Relaxed surfaces of KBa2Pu2FO6 (Cmc21)

Miller indices refer to the conventional cell with roughly a = 22.4 Å, b = 6.2 Å, c = 6.1 Å. A slab's termination, or an adsorbate's site, needn't be the most stable one. Unless it was free, the lattice is the bulk crystal's, which may come from another functional.

A (100) slab with CO added as an adsorbate (4 Ba, 1 C, 2 F, 2 K, 13 O and 4 Pu atoms), relaxed in r2SCAN+rVV10 with the first 14 atoms held:
26
Lattice="6.1232 0 0 0 6.2262 0 0 0 24.6739" pbc="T T F"
O 1.371 1.989 6.716
O 4.433 4.237 6.716
Ba 4.723 1.68 6.84
Ba 1.661 4.546 6.84
O 3.218 0.154 8.444
O 0.157 6.072 8.444
Pu 1.509 1.548 8.788
Pu 4.571 4.678 8.788
O 5.855 2.898 9.009
O 2.793 3.328 9.009
F 1.784 0.978 11.086
K 4.43 1.634 11.087
K 1.368 4.592 11.087
F 4.846 5.249 11.086
O 5.945 2.932 13.091
O 2.849 3.239 13.07
Pu 1.513 1.558 13.315
Pu 4.585 4.642 13.397
O 3.147 0.131 13.749
O 0.158 6.157 13.758
O 4.439 4.189 15.394
Ba 4.684 1.561 15.538
Ba 1.702 4.696 15.49
O 1.389 2.128 15.618
C 1.319 1.117 16.527
O 2.437 0.745 16.968

A (100) slab (4 Ba, 2 F, 2 K, 12 O and 4 Pu atoms), relaxed in r2SCAN+rVV10 with the first 14 atoms held:
24
Lattice="6.1232 0 0 0 6.2262 0 0 0 24.6739" pbc="T T F"
O 1.371 1.989 6.716
O 4.433 4.237 6.716
Ba 4.723 1.68 6.84
Ba 1.661 4.546 6.84
O 3.218 0.154 8.444
O 0.157 6.072 8.444
Pu 1.509 1.548 8.788
Pu 4.571 4.678 8.788
O 5.855 2.898 9.009
O 2.793 3.328 9.009
F 1.784 0.978 11.086
K 4.43 1.634 11.087
K 1.368 4.592 11.087
F 4.846 5.249 11.086
O 5.853 2.896 13.164
O 2.792 3.327 13.165
Pu 1.509 1.547 13.386
Pu 4.57 4.677 13.386
O 3.22 0.154 13.73
O 0.158 6.07 13.73
Ba 4.723 1.678 15.334
Ba 1.66 4.545 15.335
O 1.371 1.989 15.458
O 4.434 4.236 15.457
